Relaxed structures from a DFT study of interstitial C at the coherent twin boundary on (111) in Pt (Fm-3m)

They can include metastable forms and reference structures, such as a clean host or a free molecule. Learned potentials proposed many of the starting structures, and made any amorphous part.

A guest at one site (CPt192), relaxed in r2SCAN:
193
Lattice="8.3613 -4.8274 0 0 9.6548 0 0 0 36.4897" pbc="T T T"
C 1.394 0.805 1.103
Pt 6.967 -0.795 2.249
Pt 5.583 1.607 2.249
Pt 8.355 1.604 2.249
Pt 4.183 4.033 2.249
Pt 2.795 6.432 2.249
Pt 5.566 6.434 2.249
Pt 8.313 -3.189 2.299
Pt 4.21 -0.82 2.262
Pt 2.837 1.638 2.299
Pt 6.94 4.007 2.262
Pt 1.394 4.056 2.262
Pt 1.394 8.794 2.299
Pt 5.588 -1.616 4.539
Pt 6.968 0.805 4.533
Pt 5.562 3.212 4.539
Pt 1.394 5.648 4.539
Pt 4.181 5.633 4.533
Pt 2.802 -1.612 4.553
Pt 1.394 0.805 4.585
Pt 4.191 0.795 4.553
Pt 0.005 3.233 4.553
Pt 2.784 3.233 4.553
Pt 8.348 3.216 4.553
Pt 6.958 5.622 4.553
Pt 4.192 -2.416 6.813
Pt 6.976 -2.417 6.814
Pt 2.794 -0.003 6.825
Pt 5.583 -0.007 6.813
Pt 1.394 2.422 6.825
Pt 4.174 2.41 6.814
Pt 6.958 2.411 6.813
Pt 0.003 4.839 6.813
Pt 2.785 4.839 6.813
Pt 5.567 4.821 6.813
Pt 8.355 4.824 6.825
Pt 1.394 7.25 6.814
Pt 5.575 -3.217 9.109
Pt 1.394 -0.804 9.116
Pt 4.181 -0.804 9.112
Pt 6.968 -0.804 9.109
Pt 0 1.61 9.116
Pt 2.788 1.61 9.116
Pt 5.575 1.61 9.109
Pt 1.394 4.024 9.112
Pt 4.181 4.023 9.109
Pt 6.968 4.024 9.112
Pt 0.001 6.438 9.109
Pt 2.788 6.438 9.109
Pt 4.18 -2.413 11.406
Pt 6.967 -2.412 11.407
Pt 0.001 0.001 11.409
Pt 2.788 0.001 11.409
Pt 5.574 0.002 11.406
Pt 1.394 2.415 11.409
Pt 4.183 2.415 11.407
Pt 6.969 2.414 11.406
Pt 0 4.827 11.406
Pt 2.788 4.827 11.406
Pt 5.575 4.829 11.406
Pt 1.394 7.24 11.407
Pt 6.968 -4.022 13.673
Pt 2.788 -1.609 13.673
Pt 5.574 -1.608 13.672
Pt 1.394 0.805 13.674
Pt 4.182 0.806 13.673
Pt 6.968 0.805 13.672
Pt 0 3.219 13.673
Pt 2.788 3.219 13.673
Pt 5.575 3.219 13.672
Pt 1.394 5.632 13.672
Pt 4.181 5.633 13.672
Pt 0.001 8.046 13.673
Pt 5.575 -3.217 15.941
Pt 1.394 -0.804 15.942
Pt 4.181 -0.804 15.941
Pt 6.968 -0.804 15.941
Pt 0 1.61 15.942
Pt 2.788 1.61 15.942
Pt 5.575 1.61 15.941
Pt 1.394 4.024 15.941
Pt 4.181 4.024 15.941
Pt 6.968 4.024 15.941
Pt 0.001 6.437 15.941
Pt 2.788 6.437 15.941
Pt 4.181 -2.413 18.212
Pt 6.968 -2.413 18.212
Pt 0.001 0.001 18.212
Pt 2.788 0.001 18.212
Pt 5.575 0.001 18.212
Pt 1.394 2.414 18.212
Pt 4.181 2.415 18.212
Pt 6.968 2.415 18.212
Pt 0.001 4.828 18.212
Pt 2.788 4.828 18.212
Pt 5.575 4.828 18.212
Pt 1.394 7.242 18.212
Pt 6.968 -4.022 20.483
Pt 2.788 -1.608 20.483
Pt 5.575 -1.608 20.483
Pt 1.394 0.805 20.483
Pt 4.181 0.805 20.483
Pt 6.968 0.805 20.482
Pt 0.001 3.219 20.483
Pt 2.788 3.219 20.483
Pt 5.575 3.219 20.483
Pt 1.394 5.633 20.483
Pt 4.181 5.633 20.482
Pt 0 8.046 20.483
Pt 5.575 -3.217 22.752
Pt 1.394 -0.804 22.752
Pt 4.181 -0.804 22.752
Pt 6.968 -0.804 22.752
Pt 0 1.61 22.752
Pt 2.788 1.61 22.752
Pt 5.575 1.61 22.752
Pt 1.394 4.024 22.752
Pt 4.181 4.024 22.752
Pt 6.968 4.024 22.752
Pt 0.001 6.437 22.752
Pt 2.788 6.437 22.752
Pt 4.182 -2.413 25.018
Pt 6.969 -2.413 25.018
Pt 0 0.001 25.017
Pt 2.788 0.001 25.017
Pt 5.575 0.001 25.018
Pt 1.394 2.415 25.017
Pt 4.181 2.414 25.018
Pt 6.968 2.414 25.018
Pt 0.001 4.829 25.018
Pt 2.788 4.829 25.018
Pt 5.574 4.828 25.018
Pt 1.394 7.242 25.018
Pt 6.968 -4.023 27.313
Pt 2.789 -1.609 27.313
Pt 5.576 -1.609 27.314
Pt 1.394 0.805 27.31
Pt 4.182 0.805 27.313
Pt 6.968 0.805 27.314
Pt 0.001 3.22 27.313
Pt 2.788 3.22 27.313
Pt 5.574 3.219 27.314
Pt 1.394 5.634 27.314
Pt 4.181 5.633 27.314
Pt 0 8.046 27.313
Pt 4.178 -2.412 29.611
Pt 6.965 -2.411 29.608
Pt 0.001 0.001 29.604
Pt 2.787 0.001 29.604
Pt 5.572 0.003 29.611
Pt 1.394 2.414 29.604
Pt 4.185 2.417 29.608
Pt 6.971 2.416 29.611
Pt 0 4.825 29.611
Pt 2.788 4.825 29.611
Pt 5.577 4.83 29.611
Pt 1.394 7.238 29.608
Pt 5.566 -3.21 31.877
Pt 8.355 -3.214 31.865
Pt 4.174 -0.799 31.876
Pt 6.958 -0.8 31.877
Pt 2.794 1.614 31.865
Pt 5.583 1.618 31.877
Pt 1.394 4.015 31.876
Pt 4.192 4.027 31.877
Pt 6.976 4.028 31.876
Pt 0.003 6.426 31.877
Pt 2.785 6.426 31.877
Pt 1.394 8.843 31.865
Pt 6.959 -4.012 34.14
Pt 8.348 -1.605 34.14
Pt 1.394 0.805 34.108
Pt 4.191 0.815 34.14
Pt 2.801 3.222 34.14
Pt 0.005 8.033 34.14
Pt 2.784 8.033 34.14
Pt 5.562 -1.601 34.153
Pt 6.968 0.805 34.159
Pt 5.587 3.226 34.153
Pt 1.394 5.618 34.153
Pt 4.181 5.633 34.159
Pt 6.94 -2.396 36.433
Pt 2.837 -0.027 36.396
Pt 5.583 0.004 36.445
Pt 8.355 0.006 36.445
Pt 4.21 2.431 36.433
Pt 6.967 2.405 36.445
Pt 1.394 2.471 36.396
Pt 2.795 4.834 36.445
Pt 5.566 4.832 36.445
Pt 8.313 4.8 36.396
Pt 1.394 7.209 36.433
Pt 4.182 7.233 36.445

A guest at one site (CPt192), relaxed in r2SCAN:
193
Lattice="8.3613 -4.8274 0 0 9.6548 0 0 0 36.4897" pbc="T T T"
Pt 8.202 -3.126 2.163
Pt 4.164 -0.794 2.23
Pt 6.915 -0.77 2.224
Pt 8.357 1.549 2.224
Pt 5.628 1.638 2.224
Pt 2.945 1.702 2.163
Pt 1.393 4.006 2.23
Pt 6.983 4.033 2.23
Pt 4.231 4.057 2.224
Pt 2.789 6.376 2.224
Pt 5.519 6.465 2.224
Pt 1.393 8.668 2.163
C 1.393 0.806 2.836
Pt 5.569 -1.606 4.519
Pt 8.356 -1.602 4.531
Pt 4.188 0.806 4.531
Pt 6.967 0.806 4.52
Pt 2.791 3.226 4.531
Pt 5.577 3.222 4.519
Pt 8.357 3.212 4.531
Pt 1.393 5.628 4.519
Pt 4.18 5.633 4.52
Pt 6.959 5.634 4.531
Pt 2.789 8.039 4.531
Pt 1.393 0.806 4.747
Pt 4.193 -2.417 6.803
Pt 6.975 -2.418 6.803
Pt 5.584 -0.008 6.803
Pt 4.171 2.41 6.803
Pt 6.954 2.41 6.803
Pt 0.002 4.842 6.803
Pt 2.784 4.842 6.803
Pt 5.563 4.82 6.803
Pt 1.393 7.252 6.803
Pt 2.815 -0.015 6.879
Pt 1.393 2.448 6.879
Pt 8.332 4.812 6.879
Pt 8.359 -3.217 9.139
Pt 1.393 -0.804 9.139
Pt 4.203 -0.817 9.129
Pt 6.978 -0.805 9.104
Pt 2.787 1.611 9.139
Pt 5.566 1.601 9.104
Pt 8.356 1.621 9.104
Pt 4.168 4.023 9.104
Pt 6.943 4.01 9.129
Pt 1.393 4.051 9.129
Pt 2.791 6.448 9.104
Pt 5.58 6.429 9.104
Pt 6.963 -2.41 11.411
Pt 2.788 0 11.42
Pt 5.575 0.003 11.41
Pt 8.358 0.002 11.41
Pt 1.393 2.417 11.42
Pt 4.184 2.417 11.411
Pt 6.967 2.412 11.41
Pt 2.789 4.829 11.41
Pt 5.571 4.83 11.41
Pt 8.358 4.827 11.42
Pt 1.393 7.237 11.411
Pt 4.179 7.24 11.41
Pt 6.967 -4.021 13.678
Pt 2.785 -1.609 13.678
Pt 5.572 -1.607 13.675
Pt 8.359 -1.609 13.678
Pt 1.393 0.806 13.683
Pt 4.18 0.807 13.678
Pt 6.967 0.806 13.674
Pt 2.787 3.219 13.678
Pt 5.575 3.22 13.675
Pt 1.393 5.631 13.675
Pt 4.18 5.633 13.674
Pt 0 8.046 13.678
Pt 5.572 -3.217 15.944
Pt 8.36 -3.217 15.947
Pt 1.393 -0.804 15.947
Pt 4.179 -0.803 15.945
Pt 6.966 -0.803 15.944
Pt 2.787 1.611 15.947
Pt 5.574 1.611 15.944
Pt 8.36 1.609 15.944
Pt 1.393 4.023 15.945
Pt 4.181 4.024 15.944
Pt 6.967 4.024 15.945
Pt 2.786 6.436 15.944
Pt 4.179 -2.413 18.214
Pt 6.966 -2.413 18.215
Pt -0.001 0.001 18.216
Pt 2.786 0.001 18.216
Pt 5.573 0.001 18.214
Pt 8.36 0.001 18.214
Pt 1.393 2.414 18.216
Pt 4.18 2.415 18.215
Pt 6.967 2.415 18.214
Pt 2.786 4.828 18.214
Pt 5.573 4.829 18.214
Pt 1.393 7.242 18.215
Pt 6.967 -4.022 20.485
Pt 2.786 -1.608 20.485
Pt 5.573 -1.608 20.484
Pt 8.36 -1.608 20.485
Pt 1.393 0.806 20.486
Pt 4.18 0.806 20.485
Pt 6.967 0.806 20.483
Pt 2.786 3.219 20.485
Pt 5.573 3.219 20.484
Pt 8.36 3.219 20.485
Pt 1.393 5.633 20.484
Pt 4.18 5.633 20.483
Pt 5.573 -3.217 22.752
Pt 8.36 -3.217 22.753
Pt 1.393 -0.804 22.753
Pt 4.18 -0.803 22.752
Pt 6.966 -0.804 22.752
Pt 2.786 1.61 22.753
Pt 5.573 1.61 22.752
Pt 8.36 1.61 22.752
Pt 1.393 4.024 22.752
Pt 4.18 4.024 22.752
Pt 6.967 4.024 22.752
Pt 2.786 6.437 22.752
Pt 8.36 -4.826 25.018
Pt 4.179 -2.413 25.016
Pt 6.967 -2.413 25.017
Pt 2.786 0.001 25.018
Pt 5.573 0.001 25.016
Pt 8.36 0.001 25.016
Pt 1.393 2.415 25.018
Pt 4.18 2.415 25.017
Pt 6.967 2.415 25.016
Pt 2.786 4.828 25.016
Pt 5.573 4.829 25.016
Pt 1.393 7.242 25.017
Pt 6.966 -4.021 27.311
Pt 2.786 -1.609 27.311
Pt 5.572 -1.608 27.312
Pt 8.36 -1.608 27.311
Pt 1.393 0.806 27.313
Pt 4.18 0.806 27.311
Pt 6.967 0.806 27.311
Pt 2.787 3.219 27.311
Pt 5.574 3.22 27.312
Pt 1.393 5.632 27.312
Pt 4.18 5.633 27.311
Pt -0.001 8.046 27.311
Pt 8.36 -4.826 29.605
Pt 4.179 -2.413 29.607
Pt 6.966 -2.412 29.607
Pt 2.786 0.001 29.605
Pt 5.573 0.002 29.607
Pt 8.36 0 29.607
Pt 1.393 2.415 29.605
Pt 4.181 2.415 29.607
Pt 6.968 2.415 29.607
Pt 2.787 4.828 29.607
Pt 5.574 4.829 29.607
Pt 1.393 7.241 29.607
Pt 5.569 -3.214 31.872
Pt 8.359 -3.217 31.87
Pt 1.393 -0.805 31.87
Pt 4.171 -0.799 31.868
Pt 6.962 -0.802 31.872
Pt 2.787 1.611 31.87
Pt 5.577 1.614 31.872
Pt 1.393 4.014 31.868
Pt 4.185 4.025 31.872
Pt 6.975 4.029 31.868
Pt 0 6.432 31.872
Pt 2.785 6.432 31.872
Pt 6.965 -4.01 34.138
Pt 5.546 -1.592 34.132
Pt 8.349 -1.612 34.138
Pt 1.393 0.806 34.142
Pt 4.182 0.817 34.138
Pt 6.967 0.806 34.149
Pt 2.797 3.215 34.138
Pt 5.601 3.235 34.132
Pt 1.393 5.601 34.132
Pt 4.18 5.633 34.149
Pt 0.008 8.039 34.138
Pt 2.777 8.039 34.138
Pt 6.915 -2.383 36.385
Pt 0.004 0.004 36.411
Pt 2.781 0.004 36.411
Pt 5.553 0.022 36.425
Pt 8.352 -0.027 36.425
Pt 1.393 2.409 36.411
Pt 4.231 2.444 36.385
Pt 6.996 2.422 36.425
Pt 2.794 4.8 36.425
Pt 5.594 4.85 36.425
Pt 1.393 7.183 36.385
Pt 4.151 7.249 36.425
